Orthorhombic Al2SSe2 from first principles

This crystal was built from Y2SSe2 (Cmcm; itself a constructed crystal) by replacing Y by Al.

How was it computed?
Structure relaxed by PBEsol in the program VASP. Also run on that structure: the hybrid HSE06 (VASP).

Computing times, on virtual CPUs of a shared Intel Xeon server
Method | k-points | One run
PBEsol (VASP) | 8×8×3 | 4.6 min on 2 CPUs
r2SCAN0 (VASP) | 4×4×2 | 8.7 min on 16 CPUs
HSE06 (VASP) | 4×4×2 | 7.4 min on 16 CPUs
One run is the wall time to compute the 10-atom cell from scratch, at fixed geometry with those k-points, plus any analysis of its bands, orbitals and charges, which differs between methods.

An atom moved by 3.7 Å as the cell relaxed, so its bonds may not be those that it was built with. The cell's proportions changed by 55% as it relaxed. A machine-learned potential finds that this structure, once disturbed, distorts and gains at least 22 meV per atom. The formation energy's elemental references include the S8 molecule.

What does the calculation predict?
Property | Method and value
Band gap (eV) | PBEsol gives 1.62, HSE06 gives 2.48
Formation energy (eV/atom) | PBEsol gives −0.872
Volume per atom (Å³) | PBEsol gives 33.79
Harmonic-mean electron mass (m_e) | PBEsol gives 0.671

In PBEsol the gap is indirect; the valence edge is mainly Se p; the conduction edge is mainly Al s and Se p. r2SCAN0 typically makes a semiconductor's gap 0.7 eV too wide. The hybrid r2SCAN0 in the program VASP disagrees on the band gap, giving 3.47 eV.

What is known of its stability?
At 0 K, PBEsol finds it unstable, with imaginary vibration at the zone centre (down to 122i cm⁻¹).

Where are the atoms?
The crystal is orthorhombic (Cmcm). Its primitive cell in JSON:
{"lattice_angstrom": [[1.7959, -9.1839, 0.0], [1.7959, 9.1839, 0.0], [0.0, 0.0, 10.2437]], "species": ["S", "S", "Se", "Se", "Se", "Se", "Al", "Al", "Al", "Al"], "fractional": [[0.9578, 0.0422, 0.25], [0.0422, 0.9578, 0.75], [0.594, 0.406, 0.4549], [0.406, 0.594, 0.5451], [0.406, 0.594, 0.9549], [0.594, 0.406, 0.0451], [0.0, 0.0, 0.0], [0.0, 0.0, 0.5], [0.5349, 0.4651, 0.25], [0.4651, 0.5349, 0.75]]}